Relaxed structures from a DFT study of an O vacancy near the interface of amorphous HfO2 on amorphous In2O3

They can include metastable forms and reference structures, such as a clean host or a free molecule. Learned potentials proposed many of the starting structures, and made any amorphous part.

A reaction's end (HHf40In52O157, charge +1), relaxed in r2SCAN:
250
Lattice="11 0 0 0 11 0 0 0 26.2338" pbc="T T T"
O 0 9.594 0
Hf 5.388 5.857 0.224
Hf 7.657 8.292 0.188
O 9.525 7.365 0.338
O 1.242 1.106 0.394
O 10.782 4.653 0.432
O 3.639 6.678 0.425
O 7.488 0.963 0.646
In 9.792 0.16 0.777
In 1.644 5.771 0.849
O 2.573 3.808 0.997
O 2.808 9.878 1.043
In 5.599 0.344 1.397
In 0.571 3.016 1.425
O 3.797 1.425 1.45
O 6.169 7.419 1.455
O 8.566 9.493 1.644
In 3.955 8.313 1.75
O 9.75 1.97 1.841
O 5.44 4.774 1.924
In 10.754 8.402 1.907
In 7.797 3.005 2.009
O 1.713 7.534 2.189
In 2.105 0.288 2.431
O 6.03 2.054 2.62
In 4.163 3.197 2.629
O 8.111 4.948 2.766
O 0.919 4.986 2.837
O 0.116 10.347 2.896
O 5.306 9.941 2.96
O 1.257 2.062 3.205
In 7.313 9.347 3.317
In 6.282 6.041 3.417
In 9.971 5.422 3.544
O 4.274 7.355 3.614
O 10.191 7.55 3.765
In 10.137 1.545 3.927
In 2.259 6.505 3.943
O 8.136 2.259 4.095
O 3.412 4.544 4.133
O 7.272 7.611 4.299
O 2.576 10.619 4.436
In 6.274 1.151 4.631
O 4.28 2.066 4.612
O 10.376 3.545 4.646
In 1.502 3.663 4.629
In 4.125 9.083 4.945
O 7.779 10.633 4.858
In 0.677 9.651 4.96
O 6.332 5.078 5.37
O 2.16 8.147 5.361
O 10.612 0.527 5.643
In 8.207 3.699 5.645
O 1.278 5.613 5.62
O 9.189 5.567 5.629
In 8.928 7.598 5.611
In 4.696 3.782 5.821
In 3.128 0.91 6.122
O 5.019 10.723 6.116
O 6.604 2.491 6.302
O 1.746 2.571 6.375
O 10.293 8.977 6.451
In 8.897 10.609 6.647
O 4.555 7.947 6.716
In 10.733 5.013 6.999
In 2.604 6.795 7.08
O 7.518 7.929 7.125
In 5.98 6.36 7.177
O 4.138 5.231 7.273
O 9.605 3.186 7.409
In 0.284 1.626 7.532
O 4.124 2.361 7.465
O 1.823 10.936 7.623
In 5.928 1.425 7.944
In 5.679 9.37 7.909
O 7.337 10.805 8.082
O 1.534 5.062 8.164
O 10.039 6.502 8.288
O 10.055 0.162 8.379
In 2.939 3.657 8.588
O 7.276 5.158 8.59
O 1.647 7.76 8.633
In 0.347 9.357 8.561
O 4.668 10.975 9.047
In 8.235 7.228 9.06
O 5.97 7.668 9.128
O 1.475 2.2 9.367
In 8.705 3.526 9.365
In 2.628 0.382 9.627
O 6.61 2.39 9.666
In 0.637 6.123 9.703
O 9.549 8.895 9.687
In 8.595 10.832 10.003
O 10.43 4.416 10.053
O 4.052 4.195 10.209
In 6.044 4.491 10.19
O 1.305 10.028 10.485
O 9.34 1.823 10.652
In 5.561 0.832 10.925
O 6.661 10.016 10.89
In 0.366 2.902 11.104
O 7.939 7.324 11.186
O 3.592 7.429 11.245
In 5.688 8.009 11.186
O 7.839 4.263 11.331
O 3.578 1.136 11.383
O 0.485 7.161 11.471
O 1.693 4.704 11.587
O 5.748 5.905 11.749
In 9.713 8.278 11.798
In 2.027 8.613 11.833
In 3.669 5.415 11.966
O 9.049 10.282 12.08
In 8.302 2.582 12.45
O 6.745 1.192 12.55
In 7.699 5.882 12.722
O 0.975 1.589 12.755
O 10.257 3.667 12.918
In 0.236 5.504 12.936
In 3.055 2.249 13.084
O 4.503 3.685 13.127
O 5.867 8.646 13.235
In 7.215 10.244 13.218
In 10.562 0.011 13.26
O 0.236 9.05 13.325
O 9.538 6.795 13.412
O 3.145 9.013 13.567
O 9.304 1.536 14.034
O 7.25 3.471 14.21
O 4.013 6.059 14.178
O 1.668 3.868 14.262
O 3.683 0.972 14.62
Hf 0.16 2.629 14.617
O 6.76 6.012 14.571
O 0.823 6.394 14.748
Hf 4.565 8.055 14.728
O 8.744 9.199 14.734
Hf 5.45 4.302 14.792
In 2.271 10.38 14.819
O 0.537 0.505 15.149
Hf 10.488 8.003 15.108
O 6.936 0.314 15.166
Hf 2.474 5.474 15.522
Hf 7.986 2.173 15.622
O 9.736 3.618 15.672
O 1.244 8.781 15.766
O 3.651 3.824 15.947
O 6.193 8.379 15.906
O 3.885 9.712 16.108
Hf 4.971 0.577 16.182
O 5.951 2.557 16.281
O 9.31 6.516 16.294
Hf 7.214 6.803 16.421
O 3.396 7.129 16.368
Hf 8.117 10.031 16.489
O 9.169 0.792 16.614
O 0.93 2.4 16.635
O 5.764 5.332 16.703
O 10.113 9.401 16.947
Hf 9.466 4.714 17.299
Hf 0.128 0.679 17.37
O 1.801 5.026 17.392
Hf 2.354 8.487 17.402
O 8.106 3.202 17.488
O 6.285 10.644 17.48
O 3.702 1.124 17.624
Hf 2.631 3.068 17.621
O 7.898 8.324 17.811
O 1.582 10.354 17.926
Hf 6.296 3.94 17.971
O 7.705 5.582 18.237
O 0.738 7.457 18.191
O 4.464 3.381 18.552
O 10.68 4.395 18.81
Hf 9.96 8.566 18.799
O 8.505 10.34 18.88
O 10.149 1.469 19.047
O 1.568 1.609 18.973
Hf 6.611 9.645 19.141
O 3.257 8.948 19.288
Hf 2.979 0.098 19.354
Hf 1.294 5.768 19.363
O 5.917 7.803 19.525
O 2.192 3.83 19.64
O 3.269 6.132 19.669
O 5.041 10.784 19.844
O 9.217 7.032 19.874
Hf 0.319 2.855 20.1
O 6.222 4.412 20.067
Hf 7.244 6.322 20.175
O 10.515 9.786 20.317
Hf 9.032 0.53 20.453
Hf 4.156 3.691 20.49
O 7.306 1.746 20.644
Hf 4.106 7.558 20.621
O 0.661 7.323 20.724
O 3.706 1.69 20.826
O 7.202 10.224 21.139
O 0.358 4.831 21.204
O 1.973 10.681 21.215
O 8.488 5.057 21.333
O 9.712 2.385 21.357
Hf 5.652 0.776 21.496
O 5.576 6.475 21.617
Hf 10.014 6.439 21.818
Hf 0.961 9.002 21.767
Hf 7.533 3.418 21.855
O 7.924 7.505 21.916
O 1.173 2.385 22.002
O 3.28 4.683 22.004
O 5.427 2.853 22.121
O 2.888 7.93 22.19
O 9.373 0.065 22.454
O 10.099 8.428 22.643
O 4.31 10.752 22.579
Hf 2.654 1.017 22.729
Hf 8.204 9.385 22.783
Hf 1.404 4.389 23.019
Hf 10.424 1.714 23.257
O 6.592 4.624 23.336
O 0.665 6.342 23.287
Hf 6.729 6.635 23.395
O 8.459 2.764 23.51
O 6.288 8.706 23.506
Hf 4.517 4.342 23.598
O 6.565 0.514 23.72
O 1.048 0.522 23.844
O 3.054 2.788 23.812
O 9.15 6.24 23.875
O 1.183 8.934 23.878
O 10.912 3.538 24.071
O 4.778 6.314 24.227
Hf 2.641 7.195 24.179
Hf 5.071 10.038 24.392
O 2.639 5.138 24.478
Hf 10.481 7.842 24.745
O 8.622 9.04 24.751
O 3.488 0.454 24.86
O 3.508 8.884 24.914
Hf 7.699 1.622 25.014
O 9.557 1.031 25.073
In 9.347 4.606 25.188
O 7.03 6.582 25.455
Hf 1.845 10.204 25.456
O 5.118 3.793 25.585
H 6.095 3.607 25.723
O 1.195 7.229 25.673
In 3.01 2.262 25.885
O 7.745 3.495 26.042
O 6.02 9.772 26.179

A reaction's end (HHf40In52O157, charge +1), relaxed in r2SCAN:
250
Lattice="11 0 0 0 11 0 0 0 26.2338" pbc="T T T"
O 9.606 7.07 0.12
O 6.025 9.527 0.075
Hf 7.876 8.1 0.169
O 0.076 4.542 0.285
Hf 5.68 5.545 0.31
H 5.472 8.773 0.332
O 3.939 6.487 0.418
O 1.008 0.865 0.541
In 1.846 5.645 0.515
In 9.789 0.306 0.623
O 7.68 1.024 0.774
O 2.727 3.681 0.983
O 2.71 9.783 1.041
In 5.735 0.388 1.402
In 0.739 2.939 1.443
O 3.808 1.287 1.48
O 6.682 7.125 1.512
O 8.71 9.396 1.587
In 3.584 8.083 1.686
O 9.867 2.034 1.909
In 10.797 8.404 1.922
O 5.535 4.678 2.073
O 1.656 7.266 2.091
In 7.912 2.948 2.171
In 2.132 0.207 2.474
O 6.066 2.09 2.629
In 4.176 3.099 2.696
O 0.987 4.781 2.871
O 8.242 4.846 2.931
O 0.231 10.2 3.051
O 5.664 10.202 3.158
O 1.353 1.969 3.271
In 7.532 9.241 3.301
In 6.45 5.991 3.453
O 4.314 7.358 3.485
In 10.121 5.334 3.643
O 10.091 7.469 3.687
In 10.226 1.421 3.944
In 2.317 6.336 3.911
O 8.202 2.065 4.13
O 3.46 4.464 4.196
O 7.182 7.628 4.448
O 2.706 10.52 4.463
In 6.317 0.947 4.589
O 4.33 1.966 4.632
In 1.539 3.559 4.693
O 10.404 3.414 4.752
In 4.257 9 4.898
O 7.95 10.493 4.896
In 0.808 9.588 5.066
O 2.245 8.013 5.286
O 6.406 4.992 5.392
In 8.27 3.585 5.626
O 1.24 5.545 5.594
In 8.947 7.537 5.634
O 10.716 0.453 5.691
O 9.219 5.503 5.665
In 4.792 3.673 5.83
In 3.207 0.823 6.147
O 5.107 10.637 6.156
O 6.659 2.369 6.258
O 1.832 2.506 6.448
O 10.366 8.871 6.477
O 4.604 7.867 6.682
In 8.982 10.525 6.679
In 10.741 4.936 7.031
In 2.642 6.711 7.041
O 4.175 5.148 7.249
In 6.016 6.289 7.154
O 7.558 7.863 7.173
O 9.627 3.098 7.437
In 0.328 1.552 7.543
O 4.202 2.28 7.477
O 1.874 10.835 7.607
In 6 1.331 7.916
In 5.719 9.289 7.904
O 1.565 4.983 8.14
O 7.396 10.721 8.106
O 10.069 6.432 8.329
O 10.115 0.083 8.408
In 2.965 3.565 8.548
O 7.298 5.101 8.582
O 1.699 7.671 8.607
In 0.38 9.256 8.575
O 4.697 10.909 9.042
In 8.248 7.142 9.077
O 5.955 7.596 9.137
O 1.506 2.111 9.366
In 8.72 3.469 9.362
In 2.657 0.291 9.619
O 6.631 2.339 9.642
In 0.7 6.038 9.698
O 9.552 8.834 9.682
In 8.608 10.777 10
O 10.463 4.335 10.051
O 4.056 4.145 10.181
In 6.045 4.442 10.158
O 1.326 9.947 10.471
O 9.341 1.757 10.652
In 5.551 0.81 10.89
O 6.647 9.984 10.903
In 0.369 2.79 11.083
O 7.918 7.277 11.193
In 5.679 7.963 11.182
O 7.843 4.222 11.299
O 3.58 7.398 11.317
O 3.571 1.081 11.389
O 0.49 7.09 11.448
O 1.713 4.613 11.553
O 5.74 5.845 11.739
In 9.707 8.226 11.75
In 3.667 5.362 11.94
In 2.003 8.577 11.884
O 9.012 10.233 12.088
In 8.288 2.544 12.427
O 6.699 1.2 12.537
In 7.676 5.81 12.717
O 0.952 1.519 12.77
O 10.236 3.593 12.887
In 0.233 5.405 12.856
In 3.029 2.205 13.079
O 4.455 3.664 13.137
O 5.817 8.639 13.221
O 0.191 8.989 13.241
In 7.148 10.245 13.169
In 10.505 10.957 13.294
O 9.533 6.712 13.36
O 3.078 9.057 13.633
O 9.238 1.508 14.042
O 7.213 3.521 14.161
O 4.018 6.052 14.19
O 1.625 3.827 14.253
Hf 0.112 2.592 14.622
O 6.757 6.052 14.569
O 0.833 6.353 14.631
O 3.642 0.999 14.683
Hf 4.523 8.083 14.721
O 8.776 9.173 14.742
Hf 5.409 4.329 14.778
In 2.214 10.423 14.927
Hf 10.452 7.87 14.957
O 6.863 0.304 15.148
O 0.44 0.49 15.158
Hf 2.447 5.458 15.488
Hf 7.917 2.212 15.598
O 9.686 3.64 15.629
O 1.082 8.762 15.722
O 3.601 3.822 15.934
O 6.171 8.451 15.887
O 3.889 9.729 16.125
Hf 4.941 0.589 16.221
O 9.28 6.563 16.248
O 5.899 2.589 16.253
O 3.308 7.165 16.33
Hf 7.177 6.861 16.394
Hf 8.097 10.052 16.423
O 0.842 2.384 16.643
O 9.042 0.868 16.654
O 5.709 5.392 16.679
O 10.077 9.689 17.131
Hf 9.421 4.745 17.248
O 1.717 5.017 17.333
Hf 2.228 8.495 17.342
Hf 0 0.66 17.446
O 8.037 3.281 17.442
Hf 2.557 3.054 17.578
O 1.674 10.465 17.648
O 6.392 10.786 17.576
O 3.673 1.192 17.658
O 7.881 8.452 17.787
Hf 6.227 4.009 17.964
O 0.665 7.412 18.112
O 7.679 5.663 18.179
O 4.369 3.51 18.512
O 10.569 4.428 18.812
Hf 9.989 8.606 18.82
O 1.354 1.546 19.002
O 9.941 1.518 19.111
Hf 6.593 9.7 19.192
Hf 2.805 0.106 19.309
Hf 1.205 5.752 19.31
O 3.009 8.918 19.264
O 5.821 7.877 19.387
O 8.566 10.112 19.454
O 2.026 3.807 19.582
O 3.251 6.013 19.636
O 4.846 10.705 19.785
O 9.206 7.062 19.88
O 6.138 4.583 19.996
O 0.074 9.758 19.978
Hf 0.161 2.886 20.132
Hf 7.213 6.422 20.093
O 7.01 2.03 20.368
Hf 3.972 3.939 20.421
Hf 8.661 0.849 20.501
Hf 4.027 7.573 20.468
O 3.553 1.832 20.638
O 0.702 7.236 20.682
Hf 5.368 1.032 21.193
O 0.258 4.828 21.221
O 8.361 5.191 21.333
O 6.955 10.571 21.265
O 2.128 10.728 21.329
O 9.435 2.605 21.406
O 5.5 6.58 21.48
Hf 1.018 9.011 21.601
Hf 7.314 3.58 21.81
Hf 9.986 6.443 21.773
O 7.748 7.709 21.807
O 0.992 2.429 22.024
O 5.21 3.114 21.997
O 3.061 4.801 22.024
O 2.91 8.033 22.071
O 9.358 0.113 22.272
O 10.113 8.497 22.448
Hf 8.195 9.456 22.684
O 4.489 0.274 22.771
Hf 2.424 1.105 22.82
Hf 1.279 4.411 23.069
Hf 10.148 1.778 23.307
O 7.691 2.268 23.306
O 6.52 4.812 23.286
O 0.666 6.436 23.268
Hf 6.518 6.848 23.283
O 6.261 9.058 23.517
Hf 4.423 4.451 23.58
O 2.939 2.885 23.804
O 9.177 6.372 23.767
O 1.19 9.06 23.767
O 0.752 0.646 23.878
O 10.525 3.712 23.901
O 4.596 6.488 23.908
Hf 2.656 7.301 24.027
O 2.528 5.237 24.544
Hf 4.939 10.27 24.463
Hf 10.544 7.91 24.568
O 8.653 9.01 24.632
O 3.113 0.468 24.805
O 3.535 8.95 24.909
O 9.267 1.363 25.077
Hf 7.367 2.144 25.286
O 6.877 6.695 25.296
O 5.628 1.033 25.355
O 5.079 3.843 25.45
In 9.449 4.979 25.363
Hf 1.691 10.188 25.508
O 1.318 7.412 25.623
In 3.553 2.29 25.833
O 7.799 3.907 26.19
O 10.825 9.516 26.173

A reaction's end (HHf40In52O157, charge +1), relaxed in r2SCAN:
250
Lattice="11 0 0 0 11 0 0 0 26.2338" pbc="T T T"
O 7.879 3.916 0.005
O 9.538 7.213 0.117
Hf 7.683 8.264 0.094
O 5.931 9.621 0.053
Hf 5.606 5.519 0.241
O 0.102 4.657 0.274
O 1.195 1.063 0.517
O 3.946 6.525 0.528
In 1.875 5.789 0.582
O 7.642 0.963 0.703
In 9.857 0.303 0.767
O 2.675 3.771 1.088
O 2.834 9.73 1.056
In 5.726 0.39 1.367
O 3.862 1.352 1.454
In 0.637 3.091 1.53
O 6.461 7.327 1.51
O 8.663 9.412 1.543
In 4.372 8.35 1.556
In 10.748 8.363 1.828
O 9.768 2.106 1.961
O 5.699 4.624 2.033
O 1.57 7.324 2.043
In 7.825 3.174 2.236
In 2.127 0.236 2.412
In 4.233 3.144 2.644
O 6.13 2.006 2.68
O 0.18 10.261 2.846
O 0.913 4.834 2.893
O 8.255 5.101 2.868
O 5.432 9.929 2.891
In 7.457 9.36 3.24
O 1.278 2.009 3.284
In 6.362 6.115 3.443
O 4.34 7.377 3.47
In 10.105 5.478 3.688
In 2.36 6.479 3.764
O 10.136 7.627 3.755
In 10.165 1.667 4.036
O 3.504 4.562 4.098
O 8.176 2.414 4.253
O 7.153 7.756 4.406
O 2.622 10.625 4.429
O 4.324 2.078 4.625
In 1.622 3.645 4.626
In 6.335 1.153 4.694
In 4.19 9.082 4.827
O 7.902 10.694 4.774
O 10.479 3.606 4.919
In 0.687 9.609 4.882
O 2.213 8.13 5.181
O 6.364 5.116 5.405
O 1.342 5.657 5.522
In 8.88 7.673 5.582
O 10.657 0.523 5.656
O 9.198 5.656 5.702
In 4.74 3.781 5.834
In 8.17 3.799 5.842
In 3.166 0.894 6.114
O 5.077 10.709 6.055
O 6.604 2.504 6.38
O 1.804 2.589 6.408
O 10.314 8.974 6.439
O 4.552 7.965 6.649
In 8.925 10.627 6.638
In 10.822 4.934 6.847
In 2.628 6.805 6.911
O 7.521 7.968 7.145
O 4.106 5.241 7.216
In 5.939 6.384 7.205
In 0.305 1.644 7.534
O 4.145 2.345 7.481
O 9.658 3.224 7.547
O 1.853 10.95 7.616
In 5.675 9.403 7.854
In 5.951 1.455 8.042
O 1.502 5.023 8.113
O 7.364 10.828 8.079
O 10.075 0.174 8.383
O 1.532 7.733 8.387
O 9.825 6.026 8.496
In 0.401 9.443 8.501
In 2.932 3.645 8.566
O 7.213 5.154 8.567
In 8.182 7.277 9.044
O 4.672 10.946 9.043
O 5.928 7.707 9.1
O 1.476 2.176 9.369
In 9.038 4.017 9.438
In 2.667 0.375 9.627
In 0.648 6.213 9.557
O 9.61 8.846 9.603
O 6.446 2.32 9.833
In 8.614 10.89 9.996
O 4.048 4.371 10.099
In 6.073 4.392 10.184
O 1.387 9.943 10.414
O 10.75 4.533 10.533
O 9.39 1.904 10.609
O 6.649 10.026 10.898
In 5.493 0.813 11.017
In 0.41 2.633 11.188
O 7.948 7.359 11.161
In 5.684 7.999 11.165
O 7.94 4.295 11.288
O 3.606 7.407 11.305
O 3.514 1.145 11.429
O 0.636 7.062 11.412
O 5.796 5.875 11.71
In 9.799 8.239 11.671
In 2.059 8.621 11.891
O 1.986 4.162 11.978
In 3.734 5.377 11.973
O 9.073 10.242 12.028
In 8.343 2.568 12.429
O 6.782 1.191 12.567
In 0.259 5.3 12.676
In 7.696 5.893 12.695
O 0.937 1.394 12.886
O 10.284 3.508 13.007
In 2.973 2.374 13.108
O 4.607 3.648 13.132
O 5.868 8.631 13.212
O 0.242 8.943 13.191
In 7.212 10.233 13.152
O 9.595 6.689 13.258
In 10.445 10.849 13.46
O 3.13 9.073 13.639
O 9.22 1.447 14.077
O 7.287 3.497 14.19
O 4.055 6.05 14.176
O 1.669 3.686 14.511
O 0.896 6.268 14.489
O 6.805 6.042 14.566
O 3.654 1.049 14.701
Hf 0.125 2.507 14.713
Hf 4.573 8.087 14.728
O 8.907 9.207 14.704
Hf 5.489 4.31 14.778
Hf 10.519 7.751 14.881
In 2.257 10.44 14.936
O 6.878 0.25 15.163
O 0.449 0.419 15.269
Hf 2.484 5.433 15.464
Hf 7.943 2.163 15.625
O 9.697 3.563 15.695
O 1.093 8.695 15.689
O 6.265 8.438 15.863
O 3.707 3.85 15.963
O 3.956 9.715 16.094
Hf 4.968 0.574 16.206
O 9.315 6.509 16.214
O 5.935 2.558 16.265
O 3.35 7.155 16.32
Hf 7.224 6.824 16.407
Hf 8.127 10.001 16.415
O 9.058 0.808 16.678
O 5.763 5.383 16.692
O 0.849 2.314 16.775
O 10.091 9.645 17.197
Hf 9.436 4.693 17.28
O 1.762 4.998 17.322
Hf 2.218 8.434 17.334
Hf 0.019 0.572 17.517
Hf 2.621 3.038 17.524
O 8.052 3.229 17.495
O 1.736 10.405 17.624
O 6.446 10.743 17.603
O 3.693 1.153 17.667
O 7.915 8.41 17.804
Hf 6.244 3.974 17.97
O 0.681 7.341 18.107
O 7.713 5.623 18.194
O 4.402 3.447 18.538
O 10.602 4.372 18.823
Hf 10.018 8.534 18.851
O 1.339 1.391 19.122
O 9.924 1.465 19.122
Hf 6.63 9.631 19.199
Hf 2.834 0.033 19.303
Hf 1.236 5.681 19.307
O 3.028 8.826 19.26
O 5.857 7.801 19.401
O 2.053 3.724 19.555
O 8.598 9.985 19.591
O 3.281 5.924 19.669
O 4.877 10.618 19.798
O 9.233 6.962 19.883
O 0.141 9.716 19.949
O 6.167 4.51 20.017
Hf 0.191 2.811 20.132
Hf 7.235 6.346 20.113
O 7.032 1.96 20.429
Hf 3.992 3.854 20.449
Hf 8.691 0.797 20.532
Hf 4.064 7.497 20.466
O 3.579 1.766 20.661
O 0.708 7.18 20.667
Hf 5.383 0.947 21.209
O 0.289 4.77 21.227
O 6.962 10.513 21.319
O 2.194 10.642 21.347
O 9.484 2.551 21.403
O 8.361 5.136 21.401
O 5.523 6.494 21.521
Hf 1.055 8.954 21.583
Hf 10.008 6.391 21.775
O 7.768 7.637 21.79
Hf 7.348 3.502 21.858
O 1.014 2.361 22.049
O 5.24 3.018 22.063
O 3.077 4.705 22.059
O 2.932 7.937 22.06
O 9.401 0.07 22.301
O 10.125 8.46 22.422
Hf 8.213 9.4 22.639
O 4.539 0.207 22.81
Hf 2.47 1.015 22.834
Hf 1.268 4.359 23.084
Hf 10.223 1.739 23.315
O 7.883 2.238 23.337
O 0.645 6.392 23.273
Hf 6.594 6.717 23.291
O 6.542 4.685 23.375
O 6.29 8.88 23.534
Hf 4.419 4.362 23.647
O 1.21 9.027 23.721
O 9.132 6.402 23.769
O 0.833 0.593 23.907
O 2.898 2.813 23.868
O 10.527 3.695 23.919
O 4.645 6.384 23.994
Hf 2.639 7.207 23.99
H 5.315 1.541 24.322
Hf 4.995 10.063 24.494
O 2.506 5.198 24.568
Hf 10.516 7.962 24.561
O 8.658 9.091 24.61
O 3.219 0.368 24.857
O 3.528 8.825 24.864
O 5.834 1.061 24.984
O 9.474 1.386 25.185
Hf 7.627 2.148 25.327
O 6.935 6.624 25.35
In 9.452 5.087 25.404
O 4.965 3.816 25.529
Hf 1.802 10.034 25.522
O 1.302 7.477 25.582
In 3.033 2.235 25.934
O 10.885 9.61 26.167

A reaction's end (HHf40In52O157, charge +1), relaxed in r2SCAN:
250
Lattice="11 0 0 0 11 0 0 0 26.2338" pbc="T T T"
O 6.006 9.466 0.012
O 10.923 9.638 0.006
H 3.74 10.911 0.097
Hf 5.429 5.607 0.19
Hf 7.641 8.121 0.221
O 1.398 1.129 0.269
O 9.581 7.263 0.307
O 3.737 6.61 0.388
O 7.415 0.774 0.495
O 10.831 4.629 0.477
In 9.505 0.118 0.748
In 1.679 5.762 0.831
O 2.868 9.953 0.948
O 2.551 3.821 1.089
In 0.562 2.894 1.302
In 5.567 0.357 1.383
O 6.255 7.236 1.498
In 4.067 8.303 1.62
O 3.739 1.462 1.729
O 8.579 9.379 1.652
O 9.678 1.915 1.86
In 10.768 8.385 1.896
O 5.569 4.651 1.973
In 7.787 3.161 2.065
O 1.759 7.578 2.098
In 2.092 0.28 2.457
O 6.156 1.97 2.617
In 4.243 3.195 2.731
O 8.17 5.087 2.76
O 0.968 5.076 2.881
O 5.264 9.88 2.866
O 0.194 10.273 2.897
O 1.149 2.067 3.172
In 7.289 9.414 3.298
In 6.291 6.097 3.415
O 4.289 7.369 3.547
In 10.019 5.447 3.57
O 10.199 7.572 3.764
In 2.291 6.562 3.871
In 10.098 1.673 3.977
O 8.146 2.493 4.19
O 3.48 4.58 4.154
O 7.19 7.714 4.342
In 1.577 3.681 4.548
O 2.599 10.684 4.46
In 6.361 1.24 4.688
O 4.38 2.116 4.669
O 10.467 3.646 4.783
O 7.876 10.742 4.775
In 4.149 9.113 4.873
In 0.688 9.693 4.948
O 2.184 8.196 5.285
O 6.337 5.134 5.397
In 8.902 7.681 5.541
O 10.604 0.578 5.639
O 1.382 5.662 5.591
O 9.194 5.658 5.651
In 8.154 3.833 5.817
In 4.709 3.824 5.883
In 3.181 0.937 6.133
O 5.067 10.728 6.069
O 1.783 2.595 6.323
O 6.622 2.532 6.41
O 10.294 9.005 6.442
In 8.9 10.647 6.646
O 4.553 7.985 6.676
In 10.821 4.987 6.83
In 2.641 6.826 6.988
O 7.54 7.984 7.111
In 5.962 6.414 7.201
O 4.126 5.277 7.282
In 0.3 1.676 7.504
O 4.126 2.381 7.511
O 9.676 3.267 7.5
O 1.837 10.977 7.603
In 5.667 9.43 7.87
In 5.943 1.481 8.06
O 1.494 5.041 8.142
O 7.352 10.846 8.091
O 10.067 0.207 8.375
O 1.522 7.762 8.436
O 9.826 6.07 8.461
In 0.388 9.474 8.511
In 2.925 3.679 8.617
O 7.221 5.159 8.564
In 8.196 7.319 9.034
O 4.661 10.967 9.046
O 5.965 7.728 9.097
O 1.459 2.204 9.354
In 9.023 4.042 9.408
In 2.656 0.408 9.619
In 0.623 6.229 9.576
O 9.612 8.877 9.618
O 6.444 2.326 9.856
In 8.608 10.906 10.005
O 4.065 4.365 10.134
In 6.083 4.41 10.195
O 1.378 9.979 10.415
O 10.705 4.567 10.522
O 9.38 1.921 10.598
O 6.652 10.029 10.896
In 5.494 0.808 11.04
In 0.388 2.686 11.174
O 3.618 7.415 11.245
O 7.972 7.357 11.154
In 5.704 8.014 11.171
O 7.94 4.312 11.284
O 3.512 1.173 11.408
O 0.628 7.082 11.433
O 5.806 5.899 11.717
In 9.8 8.256 11.702
In 2.069 8.623 11.842
O 1.966 4.216 11.936
In 3.738 5.405 11.975
O 9.071 10.251 12.037
In 8.328 2.58 12.412
O 6.793 1.172 12.584
In 0.268 5.343 12.735
In 7.716 5.907 12.703
O 0.927 1.433 12.856
O 10.271 3.554 12.994
In 2.963 2.403 13.077
O 4.605 3.658 13.117
O 5.891 8.627 13.227
O 0.259 8.983 13.224
In 7.239 10.223 13.21
O 9.596 6.746 13.303
In 10.446 10.883 13.447
O 3.162 9.042 13.568
O 9.238 1.48 14.053
O 7.284 3.497 14.173
O 4.042 6.046 14.165
O 1.658 3.743 14.456
O 3.644 1.031 14.617
O 6.805 6.031 14.56
O 0.882 6.309 14.552
Hf 0.131 2.546 14.683
Hf 4.571 8.063 14.728
Hf 5.483 4.307 14.77
O 8.874 9.245 14.762
In 2.26 10.415 14.807
Hf 10.524 7.827 14.952
O 6.908 0.273 15.185
O 0.495 0.444 15.243
Hf 2.484 5.437 15.488
Hf 7.955 2.174 15.603
O 9.7 3.583 15.684
O 1.165 8.728 15.7
O 6.209 8.394 15.895
O 3.686 3.838 15.964
Hf 4.954 0.581 16.144
O 3.877 9.716 16.067
O 5.936 2.567 16.239
O 9.335 6.502 16.233
O 3.383 7.135 16.325
Hf 7.227 6.818 16.41
Hf 8.132 10.056 16.53
O 9.115 0.836 16.637
O 0.876 2.361 16.718
O 5.763 5.37 16.684
O 10.155 9.609 17.122
Hf 9.438 4.698 17.28
Hf 2.298 8.461 17.343
Hf 0.074 0.607 17.434
O 1.79 5.033 17.365
O 8.062 3.209 17.487
O 6.238 10.645 17.515
O 3.712 1.128 17.632
Hf 2.609 3.046 17.588
O 7.954 8.329 17.784
O 1.657 10.351 17.834
Hf 6.257 3.955 17.94
O 7.699 5.595 18.212
O 0.706 7.434 18.161
O 4.434 3.39 18.538
O 10.648 4.405 18.793
Hf 9.969 8.566 18.819
O 8.432 10.345 18.933
O 1.511 1.52 19.038
O 10.072 1.472 19.063
O 3.22 8.869 19.225
Hf 6.563 9.646 19.166
Hf 2.97 0.057 19.298
Hf 1.278 5.743 19.335
O 5.897 7.777 19.472
O 2.139 3.789 19.592
O 3.271 6.029 19.732
O 9.184 7.024 19.872
O 6.212 4.395 20.04
O 4.969 10.655 20.002
Hf 0.254 2.849 20.061
Hf 7.222 6.314 20.149
O 10.523 9.805 20.304
Hf 8.983 0.524 20.483
Hf 4.134 3.719 20.47
Hf 4.085 7.538 20.585
O 7.235 1.701 20.658
O 0.636 7.325 20.68
O 3.684 1.689 20.777
O 0.32 4.851 21.176
O 7.18 10.207 21.185
O 1.99 10.623 21.172
O 8.453 5.048 21.312
O 9.646 2.395 21.353
Hf 5.629 0.743 21.594
O 5.549 6.446 21.568
Hf 0.939 8.98 21.748
Hf 7.492 3.406 21.81
Hf 9.965 6.436 21.775
O 7.888 7.481 21.909
O 1.068 2.434 21.983
O 3.192 4.544 22.036
O 5.398 2.828 22.102
O 2.879 7.922 22.173
O 9.4 0.043 22.468
Hf 2.549 1.112 22.524
O 10.06 8.408 22.595
Hf 8.195 9.367 22.807
O 4.213 10.98 22.871
Hf 1.328 4.435 23.012
Hf 10.342 1.74 23.279
O 6.556 4.576 23.314
O 0.645 6.379 23.267
Hf 6.68 6.579 23.355
O 8.413 2.735 23.463
O 6.28 8.65 23.477
Hf 4.484 4.248 23.643
O 6.621 0.441 23.702
O 1.115 0.545 23.855
O 3.102 2.594 23.873
O 9.154 6.212 23.852
O 1.096 8.943 23.852
O 10.852 3.566 24.077
O 4.731 6.285 24.15
Hf 2.665 7.21 24.173
Hf 5.175 9.969 24.444
O 2.573 5.12 24.463
Hf 10.463 7.775 24.693
O 8.608 8.947 24.762
O 3.427 9.032 24.83
Hf 7.58 1.773 25.022
O 9.465 1.112 25.087
In 9.366 4.682 25.274
O 7.011 6.449 25.426
Hf 1.635 10.23 25.436
O 4.943 3.753 25.568
O 4.284 0.496 25.68
O 1.223 7.255 25.653
In 3.215 2.379 25.979
O 7.854 3.522 26.136
